Relaxed structures from a DFT study of an O vacancy near the interface of amorphous Al2O3 on amorphous InGaZn4O7

They can include metastable forms and reference structures, such as a clean host or a free molecule. Learned potentials proposed many of the starting structures, and made any amorphous part.

A periodic cell (Al52Ga11In11O154Zn44, charge +1, net moment 1 μB), relaxed in r2SCAN:
272
Lattice="11 0 0 0 11 0 0 0 25.5228" pbc="T T T"
Zn 3.578 4.398 0.011
O 2.179 0.306 0.057
Al 3.625 1.339 0.059
O 5.545 3.904 0.11
Zn 0.576 1.367 0.174
O 8.541 7.665 0.245
Al 10.671 4.593 0.315
Zn 2.289 6.962 0.355
Zn 10.53 7.901 0.427
Zn 5.118 8.621 0.409
Ga 6.662 0.47 0.51
In 7.429 5.728 0.518
O 7.009 9.692 0.627
O 3.235 8.843 0.777
Zn 8.65 2.328 1.373
O 3.038 5.601 1.417
O 6.032 7.136 1.458
O 3.968 1.86 1.715
O 10.459 1.618 1.81
O 7.759 4.036 1.938
O 6.88 1.397 2.107
O 10.845 4.493 2.102
O 0.914 7.641 2.096
In 5.699 3.189 2.222
In 7.752 8.364 2.184
Zn 1.367 5.71 2.548
Zn 4.477 6.456 2.456
Zn 2.422 8.902 2.593
Zn 10.778 10.95 2.72
O 9.55 9.475 2.884
O 8.869 6.718 2.963
Ga 3.061 0.918 3.066
Zn 0.395 2.844 3.171
O 1.667 10.6 3.218
O 5.005 4.824 3.334
Zn 10.453 7.76 3.474
In 8.93 4.75 3.574
Zn 6.306 0.524 3.743
O 3.753 7.867 3.653
O 6.947 9.526 3.695
O 4.418 10.864 3.723
O 2.169 2.369 3.827
O 2.13 5.311 4.318
O 5.255 2.351 4.514
Zn 5.168 9.002 4.452
Ga 8.693 10.156 4.5
O 10.288 0.346 4.717
O 10.324 3.558 4.734
In 3.544 3.781 4.668
Zn 5.982 5.722 4.878
O 0.487 7.209 5.024
Zn 2.555 7.159 5.034
O 7.537 4.615 5.07
O 7.643 0.515 5.259
Zn 1.014 10.721 5.308
Zn 4.419 0.738 5.585
O 9.1 8.747 5.623
In 0.55 4.995 5.732
O 6.259 7.438 5.663
Zn 9.484 1.71 5.899
O 4.751 4.696 6.094
O 2.593 0.465 6.178
In 6.493 3.195 6.194
O 4.93 9.828 6.238
Ga 7.739 7.974 6.582
O 1.964 3.731 6.716
O 3.133 7.761 6.785
In 10.726 7.995 6.816
Zn 6.633 10.816 6.836
Zn 1.629 1.837 7.03
O 0.84 9.702 7.128
O 5.55 1.439 7.17
O 8.263 2.448 7.189
Zn 5.09 8.102 7.233
Zn 2.984 9.755 7.256
O 10.813 1.577 7.552
O 0.563 6.152 7.571
O 8.923 7.202 7.831
O 7.166 9.271 7.851
Zn 4.691 5.095 7.968
Zn 2.357 6.802 8.243
O 6.255 4.022 8.269
Zn 9.745 2.935 8.523
Zn 4.268 1.184 8.59
Ga 2.001 3.912 8.584
O 5.564 6.787 8.561
Zn 0.156 10.925 8.551
Zn 7.003 2.311 8.773
O 2.655 2.195 8.938
O 3.93 10.287 8.942
Zn 7.225 5.597 8.987
Zn 10.246 5.763 9.022
O 3.163 5.186 9.187
O 8.801 4.533 9.348
O 0.417 3.996 9.478
In 8.382 8.607 9.489
O 9.648 10.245 9.643
O 2.253 7.782 9.833
O 5.719 1.404 10.026
O 8.578 2.09 10.064
O 1.213 0.027 10.227
O 10.37 7.211 10.325
Zn 5.482 7.317 10.417
O 7.479 7.037 10.498
Zn 5.487 10.475 10.528
In 2.81 9.612 10.651
Ga 8.627 0.417 10.756
In 2.199 1.746 10.997
Ga 8.445 3.712 11.109
Ga 1.029 7.303 11.096
O 7.339 10.133 11.069
Zn 3.451 5.162 11.243
O 6.625 3.984 11.328
O 4.723 8.854 11.313
Ga 5.436 2.574 11.412
Zn 0.434 4.4 11.421
Zn 10.846 10.094 11.423
O 3.729 3.244 11.59
O 3.603 0.321 11.749
Zn 8.955 6.913 11.824
O 9.628 4.944 11.868
O 4.926 6.17 11.97
O 1.686 5.813 12.058
O 1.194 8.873 12.056
O 9.706 0.421 12.225
O 0.722 2.642 12.17
O 9.395 8.659 12.642
Zn 6.466 5.345 12.78
O 8.435 2.663 12.867
Zn 4.721 7.83 13.042
Zn 7.782 9.619 13.002
O 5.675 1.607 13.093
Ga 10.16 2.006 13.153
Al 4.146 0.547 13.401
O 8.005 6.238 13.628
Zn 10.996 8.608 13.699
Zn 9.664 5.275 13.83
O 2.982 7.548 13.884
Zn 4.273 3.308 14.014
Al 1.976 6.09 14.04
Ga 7.101 2.443 14.111
O 6.353 8.345 14.084
O 3.186 1.681 14.218
Zn 1.55 2.681 14.157
O 2.677 4.439 14.22
O 0.19 6.685 14.219
O 6.155 4.082 14.308
O 4.224 9.998 14.32
O 0.194 1.223 14.4
O 10.499 3.699 14.399
O 7.205 10.663 14.554
O 1.226 9.631 14.842
Al 2.847 8.939 14.945
Al 7.566 7.331 14.98
Al 5.791 9.775 15.236
Al 0.344 10.995 15.563
O 7.79 1.899 15.746
O 9.058 7.804 15.845
O 9.688 10.407 15.937
Al 8.114 0.19 15.956
Al 5.869 4.784 16.041
O 4.315 5.696 15.983
O 1.786 6.019 15.981
O 4.561 3.246 16.12
Al 10.739 3.76 16.121
Al 2.934 4.439 16.132
Al 0.145 6.727 16.052
O 6.778 6.387 16.209
O 1.474 3.244 16.251
O 5.327 0.167 16.529
O 10.086 5.406 16.574
O 3.185 8.428 16.586
O 6.41 8.92 16.674
O 7.377 4.157 16.961
Al 9.713 8.967 16.977
O 0.866 0.534 17.071
Al 4.817 1.791 17.08
O 0.318 8.203 17.071
O 9.825 2.851 17.25
Al 3.494 6.495 17.392
Al 1.595 1.991 17.534
Al 7.934 2.524 17.522
Al 8.536 5.359 17.536
O 7.729 0.052 17.71
Al 6.409 7.464 17.775
Al 1.914 8.658 17.824
O 3.268 1.524 17.914
O 3.047 4.729 17.912
Al 6.08 10.261 17.964
O 6.139 2.339 18.182
O 5.012 6.554 18.411
O 7.77 6.603 18.547
O 2.409 7.2 18.616
O 9.45 9.441 18.669
O 2.21 10.041 18.832
O 1.072 2.94 18.924
O 5.96 8.824 19.046
O 8.749 1.915 19.116
Al 10.172 3.069 19.111
O 9.162 4.582 19.09
Al 8.925 0.152 19.246
Al 3.323 0.347 19.24
O 5.082 0.132 19.319
Al 2.493 4.188 19.468
Al 5.725 3.096 19.704
O 6.439 4.692 20.039
O 3.921 3.099 20.07
O 1.121 5.295 20.061
Al 8.168 5.631 20.14
Al 5.18 5.935 20.058
O 0.711 8.412 20.134
Al 9.983 8.517 20.065
O 10.666 0.252 20.257
Al 2.004 6.965 20.322
Al 1.177 10.143 20.412
O 9.31 7.008 20.46
Al 5.022 8.653 20.546
O 3.558 5.582 20.616
O 7.745 10.794 20.562
O 2.441 0.43 20.782
Al 6.095 0.342 20.861
O 10.511 3.021 20.953
O 3.293 8.351 20.963
O 5.882 2.065 21.131
O 5.85 7.169 21.162
Al 0.564 4.352 21.41
Al 10.739 1.415 21.674
O 9.517 9.186 21.661
O 5.294 9.975 21.663
Al 4.217 2.618 21.812
O 2.183 3.745 22.025
O 8.369 5.534 22.006
O 1.823 6.648 22.13
Al 9.025 7.282 22.193
Al 8.385 10.461 22.244
O 0.953 10.057 22.352
O 9.239 1.094 22.538
Al 3.278 5.341 22.483
Al 2.35 0.31 22.572
Al 2.959 8.079 22.737
O 3.956 1.145 22.769
O 4.687 4.07 22.767
O 1.068 1.601 22.943
O 10.794 4.82 22.945
O 6.829 0.316 22.997
Al 5.956 7.233 23.049
O 7.634 7.91 23.031
O 4.198 6.839 23.131
Al 8.974 4.552 23.295
O 10.43 7.488 23.285
O 7.557 3.356 23.363
Al 10.609 9.306 23.372
Al 5.069 10.561 23.393
Al 7.901 1.642 23.549
O 3.252 9.854 23.497
Al 0.821 6.357 23.653
Al 1.654 3.26 23.761
Al 6.025 4.181 23.913
O 8.947 9.915 23.924
O 2.286 5.084 24.069
O 6.486 5.854 24.122
O 5.759 8.857 24.111
O 1.944 7.865 24.228
Al 7.703 8.843 24.595
O 3.018 2.724 24.769
Al 2.125 9.567 25.018
O 5.058 0.407 25.094
O 0.386 3.177 25.07
O 9.071 4.745 25.071
O 0.299 9.537 25.083
O 8.021 1.457 25.274
O 0.36 6.155 25.428

A periodic cell (Al52Ga11In11O154Zn44), relaxed in r2SCAN:
272
Lattice="11 0 0 0 11 0 0 0 25.5228" pbc="T T T"
Al 3.644 1.349 0.056
Zn 3.59 4.414 0.058
Zn 0.552 1.314 0.218
O 5.606 3.976 0.188
O 8.514 7.672 0.17
Al 10.693 4.557 0.334
Zn 2.24 6.983 0.38
Zn 10.492 7.899 0.412
Zn 5.109 8.631 0.379
Ga 6.677 0.499 0.53
In 7.456 5.734 0.572
O 6.997 9.714 0.573
O 3.238 8.859 0.767
O 3.006 5.622 1.437
O 6.022 7.149 1.448
Zn 8.63 2.359 1.452
O 4.005 1.879 1.706
O 10.433 1.586 1.837
O 0.911 7.657 2.042
O 6.916 1.389 2.129
O 7.816 4.104 2.144
O 10.912 4.439 2.118
In 7.735 8.426 2.108
In 5.743 3.225 2.326
Zn 4.434 6.543 2.425
Zn 1.331 5.748 2.571
Zn 2.382 8.947 2.584
O 8.938 6.799 2.758
O 9.476 9.511 2.809
Zn 10.731 10.973 2.881
O 1.692 10.708 3.034
Ga 3.081 0.972 3.055
Zn 0.359 2.787 3.168
O 4.858 4.894 3.365
Zn 10.481 7.878 3.448
O 3.744 7.944 3.636
In 9.039 4.982 3.717
O 6.891 9.534 3.652
O 2.242 2.456 3.822
O 4.441 0.045 3.862
Zn 6.358 0.654 3.894
O 5.709 2.541 4.385
O 1.94 5.51 4.421
Zn 5.167 9.041 4.486
Ga 8.603 9.92 4.545
In 3.358 3.941 4.736
Zn 5.706 5.791 4.859
O 0.779 8.246 4.901
O 10.232 10.949 4.874
O 10.652 2.786 4.992
Zn 2.545 7.311 5.096
Zn 0.988 10.191 5.313
O 7.66 0.286 5.436
O 7.603 5.25 5.367
O 9.007 8.272 5.382
In 0.236 4.843 5.634
Zn 4.174 0.61 5.722
O 6.115 7.477 5.668
Zn 9.371 1.435 5.972
O 2.305 0.37 6.122
O 4.678 4.661 6.126
Ga 7.833 7.01 6.107
Zn 1.1 1.885 6.173
In 6.439 3.275 6.225
O 4.856 9.814 6.268
O 1.856 3.688 6.598
In 10.63 7.993 6.753
O 3.165 7.737 6.865
Zn 6.504 10.801 6.937
O 5.341 1.494 7.034
O 8.158 2.457 7.144
O 0.464 6.175 7.399
Zn 5.184 8.201 7.355
O 0.756 9.554 7.421
Zn 2.814 9.677 7.375
O 10.738 1.536 7.576
O 8.733 7.169 7.76
Zn 4.624 5.093 8.028
Zn 2.254 6.752 8.226
O 6.212 4.032 8.268
O 6.667 9.578 8.412
Zn 9.715 2.9 8.5
Ga 1.936 3.723 8.46
Zn 4.189 1.206 8.571
O 5.556 6.741 8.571
Zn 0.186 10.985 8.619
Zn 6.989 2.333 8.792
O 3.825 10.312 8.927
Zn 7.219 5.609 8.991
Zn 10.246 5.726 8.961
O 2.675 2.201 9.098
O 3.03 5.094 9.114
O 8.773 4.511 9.308
O 0.369 3.994 9.378
In 8.258 8.631 9.365
O 9.595 10.202 9.633
O 2.36 7.726 9.847
O 5.708 1.369 9.948
O 8.577 2.066 10.055
Zn 5.654 10.265 10.082
O 10.431 7.147 10.264
O 1.188 10.995 10.295
Zn 5.467 7.289 10.414
O 7.494 7.049 10.479
In 2.835 9.613 10.692
Ga 8.618 0.391 10.776
In 2.184 1.714 11.063
Ga 8.445 3.686 11.093
Ga 1.08 7.264 11.055
Zn 3.449 5.106 11.17
O 7.315 10.18 11.175
O 6.623 3.924 11.308
Zn 0.433 4.391 11.331
O 4.764 8.866 11.264
Ga 5.452 2.474 11.389
Zn 10.804 10.007 11.399
O 3.789 3.23 11.696
O 3.526 0.308 11.822
O 9.631 4.928 11.823
Zn 8.997 6.924 11.75
O 4.913 6.135 11.945
O 1.701 5.767 12.036
O 1.196 8.814 12.042
O 9.754 0.423 12.204
O 0.726 2.679 12.179
O 9.414 8.64 12.633
Zn 6.468 5.315 12.743
O 8.449 2.653 12.862
Zn 4.73 7.837 12.989
Zn 7.763 9.585 12.991
O 5.696 1.566 13.095
Ga 10.178 1.998 13.142
Al 4.158 0.531 13.423
O 8.011 6.217 13.594
Zn 0.019 8.576 13.683
Zn 9.673 5.258 13.783
Zn 4.271 3.319 13.905
O 3.001 7.529 13.869
Al 1.992 6.071 14.014
Ga 7.106 2.427 14.097
O 6.351 8.31 14.082
Zn 1.579 2.662 14.168
O 2.683 4.428 14.229
O 0.21 6.655 14.219
O 3.229 1.675 14.277
O 6.161 4.068 14.289
O 4.235 9.972 14.329
O 0.219 1.22 14.394
O 10.491 3.693 14.399
O 7.224 10.618 14.573
O 1.239 9.609 14.834
Al 2.861 8.913 14.938
Al 7.579 7.298 14.953
Al 5.801 9.744 15.231
Al 0.366 10.982 15.548
O 7.797 1.881 15.739
O 9.052 7.807 15.831
O 9.711 10.407 15.941
Al 8.129 0.175 15.952
Al 5.877 4.759 16.023
O 4.337 5.694 15.98
O 1.819 6.019 15.989
Al 0.175 6.705 16.049
O 4.583 3.25 16.12
Al 10.744 3.757 16.114
Al 2.969 4.418 16.122
O 6.816 6.359 16.21
O 1.481 3.244 16.25
O 5.334 0.156 16.527
O 10.097 5.403 16.581
O 3.187 8.412 16.586
O 6.382 8.895 16.68
O 7.385 4.137 16.954
Al 9.724 8.955 16.963
O 0.897 0.521 17.056
Al 4.826 1.784 17.061
O 0.325 8.186 17.067
O 9.839 2.84 17.245
Al 3.487 6.487 17.376
Al 1.607 1.986 17.523
Al 7.946 2.513 17.513
Al 8.526 5.361 17.517
O 7.737 0.025 17.707
Al 6.409 7.448 17.773
Al 1.919 8.646 17.824
O 3.282 1.526 17.914
O 3.06 4.715 17.911
Al 6.08 10.245 17.955
O 6.149 2.322 18.18
O 5.008 6.55 18.409
O 7.769 6.593 18.553
O 2.412 7.187 18.618
O 9.47 9.43 18.662
O 2.218 10.031 18.831
O 1.083 2.928 18.919
O 8.762 1.901 19.105
Al 10.181 3.066 19.103
O 9.162 4.572 19.079
O 5.974 8.817 19.055
Al 8.937 0.14 19.235
Al 3.329 0.342 19.234
O 5.087 0.121 19.311
Al 2.497 4.175 19.463
Al 5.73 3.087 19.695
O 6.442 4.682 20.037
O 3.93 3.095 20.084
O 1.129 5.281 20.07
Al 8.177 5.62 20.136
Al 5.18 5.925 20.051
O 0.726 8.404 20.139
Al 9.999 8.506 20.058
O 10.68 0.248 20.257
Al 2.019 6.951 20.327
Al 1.189 10.136 20.415
O 9.323 6.998 20.454
Al 5.033 8.646 20.55
O 3.563 5.573 20.626
O 7.757 10.793 20.557
Al 6.103 0.335 20.84
O 2.458 0.418 20.782
O 10.524 3.019 20.947
O 3.305 8.339 20.97
O 5.897 2.057 21.126
O 5.849 7.154 21.159
Al 0.571 4.347 21.427
O 9.534 9.186 21.648
Al 10.752 1.417 21.672
O 5.308 9.978 21.658
Al 4.247 2.618 21.825
O 2.192 3.749 22.047
O 8.381 5.531 22.011
O 1.829 6.637 22.138
Al 9.033 7.281 22.183
Al 8.4 10.466 22.234
O 0.964 10.055 22.352
O 9.249 1.102 22.538
Al 3.282 5.331 22.499
Al 2.362 0.307 22.575
Al 2.97 8.068 22.744
O 3.969 1.143 22.772
O 4.708 4.066 22.796
O 1.085 1.603 22.933
O 6.848 0.313 23.011
O 10.788 4.809 22.963
Al 5.967 7.22 23.04
O 7.63 7.935 22.978
O 4.209 6.824 23.142
Al 8.965 4.559 23.325
O 10.434 7.483 23.28
O 7.557 3.357 23.377
Al 10.62 9.303 23.365
Al 5.083 10.567 23.389
O 3.267 9.844 23.488
Al 7.919 1.642 23.568
Al 0.823 6.347 23.663
Al 1.677 3.247 23.782
O 8.96 9.918 23.908
Al 6.042 4.197 23.953
O 2.286 5.084 24.089
O 6.531 5.864 24.128
O 5.759 8.849 24.088
O 1.944 7.861 24.229
Al 7.691 8.856 24.548
O 3.076 2.754 24.771
Al 2.129 9.574 25.006
O 5.076 0.418 25.092
O 0.415 3.141 25.093
O 9.068 4.695 25.121
O 0.303 9.54 25.075
O 8.04 1.495 25.299
O 0.332 6.138 25.429
O 2.192 0.328 25.509

A periodic cell (Al52Ga11In11O154Zn44, charge +2), relaxed in HSE06:
272
Lattice="11 0 0 0 11 0 0 0 25.5228" pbc="T T T"
O 2.194 0.319 0.005
Al 3.642 1.344 0.02
Zn 3.589 4.415 0.003
Zn 0.584 1.37 0.131
O 5.578 3.955 0.112
O 8.543 7.649 0.247
Al 10.684 4.615 0.265
Zn 2.298 6.974 0.322
Zn 10.538 7.915 0.35
In 7.398 5.715 0.448
Zn 5.145 8.65 0.388
Ga 6.685 0.47 0.497
O 7.021 9.69 0.615
O 3.257 8.848 0.735
Zn 8.648 2.37 1.334
O 3.029 5.62 1.42
O 6.075 7.133 1.442
O 3.991 1.882 1.677
O 10.465 1.678 1.798
O 7.771 4.091 1.935
O 10.847 4.552 2.047
O 6.893 1.418 2.09
O 0.939 7.675 2.051
In 5.718 3.207 2.225
In 7.788 8.353 2.161
Zn 4.484 6.504 2.411
Zn 1.346 5.766 2.521
Zn 2.439 8.961 2.54
Zn 10.76 0.039 2.755
O 9.515 9.566 2.817
Ga 3.07 0.992 3.034
Zn 0.408 2.928 3.085
O 8.992 6.824 3.11
O 1.688 10.702 3.071
O 4.998 4.872 3.303
Zn 10.556 7.95 3.449
In 8.916 4.83 3.555
O 3.782 7.915 3.608
O 6.94 9.518 3.648
Zn 6.289 0.576 3.746
O 4.401 10.931 3.747
O 2.201 2.498 3.762
O 5.287 2.41 4.434
O 2.002 5.48 4.401
Zn 5.194 9.015 4.434
Ga 8.664 10.107 4.462
O 10.352 3.697 4.634
In 3.559 3.871 4.578
O 10.294 0.238 4.787
Zn 6 5.702 4.897
O 0.818 8.327 4.919
O 7.534 4.567 5.043
Zn 2.567 7.326 5.033
Zn 1.035 10.348 5.167
O 7.627 0.443 5.278
Zn 4.311 0.651 5.608
O 9.082 8.69 5.581
O 6.283 7.407 5.693
In 0.619 4.76 5.797
O 2.468 0.306 6.111
Zn 9.391 1.383 6.088
O 4.705 4.697 6.058
In 6.463 3.151 6.166
O 4.919 9.775 6.23
Ga 7.747 7.969 6.602
O 1.971 3.557 6.752
O 3.131 7.726 6.837
In 10.739 8.09 6.763
Zn 6.553 10.79 6.843
Zn 1.551 1.66 7.014
O 5.429 1.419 7.096
O 8.197 2.372 7.209
Zn 5.071 8.065 7.227
O 0.503 6.176 7.303
Zn 2.882 9.697 7.354
O 0.832 9.635 7.468
O 10.756 1.533 7.64
O 8.987 7.259 7.83
O 7.189 9.273 7.849
Zn 4.669 5.088 7.94
O 6.229 4.003 8.204
Zn 2.294 6.752 8.243
Zn 4.251 1.151 8.617
Zn 9.701 2.923 8.553
Ga 2.006 3.786 8.618
O 5.559 6.756 8.571
Zn 0.141 10.923 8.725
Zn 6.987 2.341 8.81
Zn 10.193 5.806 8.943
O 2.583 2.084 8.992
Zn 7.172 5.561 9.02
O 3.885 10.265 8.967
O 3.122 5.13 9.13
O 8.771 4.531 9.336
O 0.385 4.089 9.388
In 8.371 8.621 9.493
O 9.592 10.25 9.732
O 2.25 7.72 9.843
O 5.706 1.418 10.016
O 8.561 2.094 10.105
O 10.378 7.178 10.305
O 1.2 0.006 10.385
Zn 5.474 7.31 10.427
O 7.48 7.058 10.481
Zn 5.434 10.493 10.623
In 2.777 9.565 10.669
Ga 8.582 0.427 10.824
In 2.222 1.698 11.099
Ga 8.434 3.713 11.135
Ga 1.018 7.269 11.105
O 7.288 10.157 11.121
O 6.614 3.983 11.319
Zn 3.435 5.154 11.253
O 4.681 8.819 11.316
Ga 5.425 2.572 11.422
Zn 0.407 4.392 11.373
O 3.716 3.23 11.533
Zn 10.791 10.057 11.523
O 3.678 0.281 11.745
Zn 8.952 6.91 11.814
O 9.617 4.945 11.866
O 4.923 6.151 11.97
O 0.69 2.645 12.136
O 1.673 5.78 12.055
O 1.183 8.823 12.068
O 9.656 0.422 12.286
O 9.408 8.655 12.64
Zn 6.457 5.333 12.803
O 8.437 2.69 12.89
Zn 7.785 9.608 13.028
O 5.681 1.62 13.101
Zn 4.712 7.815 13.053
Ga 10.158 2.01 13.169
Al 4.171 0.535 13.41
O 8.004 6.24 13.629
Zn 0.002 8.569 13.735
Zn 9.667 5.27 13.838
O 2.978 7.541 13.904
O 3.159 1.687 14.117
Ga 7.108 2.445 14.132
Zn 4.276 3.291 14.074
Al 1.983 6.08 14.068
O 6.351 8.341 14.09
Zn 1.531 2.705 14.177
O 2.683 4.435 14.235
O 0.199 6.661 14.242
O 6.153 4.075 14.326
O 4.224 10 14.342
O 0.21 1.22 14.393
O 10.509 3.695 14.414
O 7.201 10.66 14.571
O 1.226 9.632 14.851
Al 7.564 7.329 14.989
Al 2.843 8.935 14.961
Al 5.794 9.769 15.25
Al 0.347 0.001 15.567
O 7.795 1.893 15.757
O 9.055 7.814 15.839
O 9.691 10.413 15.94
Al 8.111 0.184 15.97
O 4.318 5.678 15.995
O 1.796 6.011 15.998
O 4.556 3.221 16.133
Al 10.745 3.763 16.136
Al 5.876 4.782 16.057
Al 0.16 6.714 16.075
Al 2.937 4.434 16.153
O 6.775 6.384 16.212
O 1.478 3.245 16.265
O 5.334 0.165 16.541
O 10.086 5.406 16.58
O 3.18 8.42 16.595
O 6.417 8.916 16.678
O 7.382 4.154 16.963
Al 9.717 8.968 16.973
O 0.873 0.546 17.068
Al 4.828 1.781 17.112
O 0.318 8.197 17.073
O 9.826 2.864 17.259
Al 3.496 6.492 17.397
Al 1.599 1.994 17.549
Al 7.943 2.525 17.531
Al 8.542 5.346 17.546
O 7.734 0.047 17.719
Al 6.414 7.461 17.777
Al 1.911 8.652 17.833
O 3.271 1.521 17.926
O 3.057 4.727 17.923
Al 6.091 10.255 17.966
O 6.149 2.347 18.196
O 5.013 6.562 18.411
O 7.772 6.594 18.542
O 2.406 7.192 18.614
O 9.463 9.445 18.664
O 2.21 10.04 18.83
O 1.074 2.946 18.931
O 5.97 8.823 19.044
O 8.761 1.91 19.112
Al 10.176 3.07 19.117
O 9.164 4.58 19.099
Al 8.936 0.151 19.245
Al 3.329 0.336 19.239
O 5.088 0.128 19.311
Al 2.501 4.191 19.476
Al 5.729 3.105 19.713
O 6.44 4.699 20.044
O 3.929 3.106 20.074
O 1.131 5.294 20.064
Al 8.171 5.639 20.136
Al 5.184 5.942 20.054
O 0.719 8.416 20.131
Al 9.993 8.526 20.061
O 10.674 0.252 20.255
Al 2.014 6.963 20.317
Al 1.183 10.147 20.408
O 9.301 7.027 20.451
Al 5.031 8.659 20.537
O 3.566 5.585 20.615
O 7.755 10.798 20.561
Al 6.105 0.344 20.847
O 2.452 0.43 20.776
O 3.306 8.351 20.95
O 10.517 3.018 20.958
O 5.881 2.062 21.131
O 5.858 7.177 21.153
Al 0.573 4.347 21.405
Al 10.753 1.411 21.67
O 9.528 9.193 21.658
O 5.305 9.982 21.652
Al 4.218 2.616 21.807
O 2.192 3.75 22.021
O 8.387 5.537 21.992
O 1.837 6.652 22.118
Al 9.035 7.286 22.183
Al 8.394 10.467 22.238
O 0.96 10.073 22.34
O 9.254 1.092 22.539
Al 3.286 5.347 22.471
Al 2.359 0.315 22.563
Al 2.976 8.082 22.717
O 3.959 1.151 22.775
O 4.687 4.065 22.763
O 1.08 1.609 22.938
O 10.805 4.825 22.938
O 6.842 0.318 22.991
Al 5.964 7.243 23.024
O 7.648 7.902 23.029
O 4.21 6.843 23.12
Al 8.986 4.552 23.273
O 10.44 7.496 23.271
Al 10.618 9.315 23.343
O 7.567 3.358 23.351
Al 5.082 10.566 23.376
Al 7.91 1.643 23.532
O 3.268 9.855 23.472
Al 0.835 6.367 23.625
Al 1.672 3.272 23.748
Al 6.032 4.179 23.885
O 8.954 9.911 23.917
O 2.3 5.098 24.06
O 6.487 5.851 24.078
O 5.779 8.861 24.091
O 1.952 7.877 24.199
Al 7.71 8.841 24.579
O 3.031 2.745 24.766
O 9.071 4.747 25.05
O 0.313 9.553 25.049
Al 2.139 9.577 24.979
O 5.079 0.408 25.085
O 0.401 3.189 25.053
O 8.028 1.469 25.259
O 0.371 6.173 25.395
